Relaxed crystal structures

Zr11VO24 (P1), relaxed in r2SCAN+U:
{"group": "P1", "cell": {"a": 6.835, "b": 7.241, "c": 9.508, "alpha": 93.46, "beta": 91.55, "gamma": 115.98}, "sites": [["Zr", "1a", 0, 0, 0], ["Zr", "1a", 0.018, 0.5414, 0.9569], ["Zr", "1a", 0.1313, 0.7771, 0.6467], ["Zr", "1a", 0.1634, 0.3158, 0.598], ["Zr", "1a", 0.3201, 0.6625, 0.3342], ["Zr", "1a", 0.3582, 0.2035, 0.291], ["Zr", "1a", 0.4669, 0.429, 0.975], ["Zr", "1a", 0.6535, 0.3269, 0.6701], ["Zr", "1a", 0.6869, 0.8703, 0.6254], ["Zr", "1a", 0.7953, 0.1084, 0.3061], ["Zr", "1a", 0.8327, 0.6515, 0.2664], ["V", "1a", 0.5311, 0.975, 0.9338], ["O", "1a", 0.0234, 0.4744, 0.7224], ["O", "1a", 0.0295, 0.9896, 0.2237], ["O", "1a", 0.0412, 0.0131, 0.6278], ["O", "1a", 0.065, 0.7137, 0.429], ["O", "1a", 0.0928, 0.6071, 0.1691], ["O", "1a", 0.1229, 0.3113, 0.9755], ["O", "1a", 0.1239, 0.3274, 0.3747], ["O", "1a", 0.0898, 0.8176, 0.8684], ["O", "1a", 0.3631, 0.1315, 0.0457], ["O", "1a", 0.3614, 0.6555, 0.5593], ["O", "1a", 0.3997, 0.3849, 0.7626], ["O", "1a", 0.3912, 0.7131, 0.9545], ["O", "1a", 0.4203, 0.2634, 0.5043], ["O", "1a", 0.445, 0.9673, 0.3042], ["O", "1a", 0.4578, 0.9927, 0.7202], ["O", "1a", 0.4576, 0.4971, 0.2078], ["O", "1a", 0.6901, 0.8108, 0.3881], ["O", "1a", 0.6991, 0.3216, 0.8944], ["O", "1a", 0.7341, 0.0522, 0.09], ["O", "1a", 0.7111, 0.3469, 0.2924], ["O", "1a", 0.7621, 0.9533, 0.84], ["O", "1a", 0.7719, 0.632, 0.6382], ["O", "1a", 0.7868, 0.6613, 0.0436], ["O", "1a", 0.7894, 0.1651, 0.5418]]}

Nb11VO12 (I4/mmm), relaxed in r2SCAN+U:
{"group": "I4/mmm", "cell": {"a": 8.408, "c": 8.401}, "sites": [["V", "2a", 0, 0, 0], ["Nb", "2b", 0, 0, 0.5], ["Nb", "4c", 0, 0.5, 0], ["Nb", "16n", 0, 0.251, 0.248], ["O", "8i", 0.2496, 0, 0], ["O", "8j", 0.2503, 0.5, 0], ["O", "8f", 0.25, 0.25, 0.25]]}

RhVO4 (P43), relaxed in r2SCAN+U:
{"group": "P4_3", "cell": {"a": 6.519, "c": 5.809}, "sites": [["Rh", "4a", 0.2493, 0.2451, 0], ["V", "4a", 0.2218, 0.7333, 0.7715], ["O", "4a", 0.0546, 0.2472, 0.7303], ["O", "4a", 0.0562, 0.2492, 0.2672], ["O", "4a", 0.2455, 0.5458, 0.9887], ["O", "4a", 0.2477, 0.5684, 0.5271]]}

RhVO4 (P21212), relaxed in r2SCAN+U:
{"group": "P2_12_12", "cell": {"a": 4.849, "b": 4.412, "c": 5.582}, "sites": [["Rh", "2a", 0, 0, 0.8775], ["V", "2b", 0, 0.5, 0.36], ["O", "4c", 0.1552, 0.2549, 0.137], ["O", "4c", 0.3146, 0.7361, 0.3866]]}

RhVO4 (P21), no spin, relaxed in r2SCAN+U:
{"group": "P2_1", "cell": {"a": 5.494, "b": 4.916, "c": 4.418, "beta": 88.03}, "sites": [["Rh", "2a", 0.8819, 0, 0.7471], ["V", "2a", 0.3707, 0.0592, 0.2445], ["O", "2a", 0.1346, 0.1617, -0.0018], ["O", "2a", 0.1473, 0.8451, 0.476], ["O", "2a", 0.3788, 0.3345, 0.503], ["O", "2a", 0.3839, 0.6723, 0.0054]]}

Pt7VO16 (C2/m), relaxed in r2SCAN+U:
{"group": "I2/m", "cell": {"a": 9.123, "b": 6.256, "c": 8.933, "beta": 89.94}, "sites": [["V", "2a", 0, 0, 0], ["Pt", "2b", 0, 0.5, 0], ["Pt", "2d", 0.5, 0, 0], ["Pt", "2c", 0.5, 0.5, 0], ["Pt", "4f", 0.25, 0.25, 0.75], ["Pt", "4e", 0.25, 0.25, 0.25], ["O", "4i", 0.1592, 0, 0.1434], ["O", "4i", 0.6775, 0, 0.13], ["O", "4i", 0.177, 0, 0.6312], ["O", "4i", 0.6762, 0, 0.6319], ["O", "8j", 0.9147, 0.2421, 0.103], ["O", "8j", 0.4299, 0.249, 0.122]]}

IrVO4 (I41md), relaxed in r2SCAN+U:
{"group": "I4_1md", "cell": {"a": 6.512, "c": 5.811}, "sites": [["Ir", "4a", 0, 0, 0], ["V", "4a", 0, 0, 0.4774], ["O", "8b", 0, 0.2925, 0.5039], ["O", "8b", 0, 0.3039, 0.9869]]}

Rh11VO18 (P3), relaxed in r2SCAN+U:
{"group": "P3", "cell": {"a": 5.134, "c": 13.86}, "sites": [["V", "1a", 0, 0, 0.3483], ["Rh", "1a", 0, 0, 0.6507], ["Rh", "1a", 0, 0, 0.1552], ["Rh", "1a", 0, 0, 0.8492], ["Rh", "1c", "2/3", "1/3", 0.6824], ["Rh", "1c", "2/3", "1/3", 0.9845], ["Rh", "1c", "2/3", "1/3", 0.4843], ["Rh", "1c", "2/3", "1/3", 0.1812], ["Rh", "1b", "1/3", "2/3", 0.0164], ["Rh", "1b", "1/3", "2/3", 0.3176], ["Rh", "1b", "1/3", "2/3", 0.8179], ["Rh", "1b", "1/3", "2/3", 0.5148], ["O", "3d", 0.3061, 0.0062, 0.2523], ["O", "3d", 0.7004, 0.0001, 0.75], ["O", "3d", 0.968, 0.3348, 0.5829], ["O", "3d", 0.364, 0.3316, 0.0842], ["O", "3d", 0.6329, 0.6663, 0.917], ["O", "3d", 0.0322, 0.674, 0.4164]]}

Rh11VO18 (Pc), relaxed in r2SCAN+U:
{"group": "Pc", "cell": {"a": 7.275, "b": 15.536, "c": 5.373, "beta": 89.92}, "sites": [["V", "2a", 0.1101, 0.2506, 0.0337], ["Rh", "2a", 0.104, 0.5828, 0.0364], ["Rh", "2a", 0.1057, 0.917, 0.0316], ["Rh", "2a", 0.8956, 0.2497, 0.4625], ["Rh", "2a", 0.894, 0.5839, 0.4742], ["Rh", "2a", 0.8937, 0.9157, 0.4683], ["Rh", "2a", 0.6065, 0.083, 0.4682], ["Rh", "2a", 0.606, 0.4163, 0.47], ["Rh", "2a", 0.6061, 0.7502, 0.4675], ["Rh", "2a", 0.3937, 0.0832, 0.0312], ["Rh", "2a", 0.3932, 0.4168, 0.0326], ["Rh", "2a", 0.3946, 0.75, 0.0304], ["O", "2a", 0.8491, 0.2035, 0.103], ["O", "2a", 0.8478, 0.5353, 0.1165], ["O", "2a", 0.8486, 0.8689, 0.1094], ["O", "2a", 0.1525, 0.2019, 0.382], ["O", "2a", 0.151, 0.5352, 0.3922], ["O", "2a", 0.1504, 0.8671, 0.3913], ["O", "2a", 0.3484, 0.0353, 0.3877], ["O", "2a", 0.3479, 0.3688, 0.3888], ["O", "2a", 0.3465, 0.7028, 0.3884], ["O", "2a", 0.6512, 0.0356, 0.1112], ["O", "2a", 0.6512, 0.3683, 0.1134], ["O", "2a", 0.6524, 0.7026, 0.1108], ["O", "2a", 0, 0.0174, 0.2491], ["O", "2a", 0.0032, 0.3505, 0.2537], ["O", "2a", 0.0012, 0.685, 0.256], ["O", "2a", 0.5001, 0.1839, 0.2488], ["O", "2a", 0.4995, 0.5168, 0.2507], ["O", "2a", 0.5003, 0.8506, 0.2495]]}

Rh11VO18 (P-3), relaxed in r2SCAN+U:
{"group": "P-3", "cell": {"a": 5.137, "c": 27.671}, "sites": [["V", "2d", "1/3", "2/3", 0.008], ["Rh", "2d", "1/3", "2/3", 0.1575], ["Rh", "2d", "1/3", "2/3", 0.257], ["Rh", "2d", "1/3", "2/3", 0.4085], ["Rh", "2d", "1/3", "2/3", 0.5079], ["Rh", "2d", "1/3", "2/3", 0.6594], ["Rh", "2d", "1/3", "2/3", 0.7588], ["Rh", "2d", "1/3", "2/3", 0.9118], ["Rh", "2c", 0, 0, 0.0752], ["Rh", "2c", 0, 0, 0.1737], ["Rh", "2c", 0, 0, 0.3249], ["Rh", "2c", 0, 0, 0.4242], ["O", "6g", 0.3615, 0.3371, 0.0403], ["O", "6g", 0.3037, 0.0031, 0.1237], ["O", "6g", 0.034, 0.6672, 0.2073], ["O", "6g", 0.9665, 0.3334, 0.2909], ["O", "6g", 0.7001, 0, 0.3745], ["O", "6g", 0.6332, 0.6667, 0.4582]]}
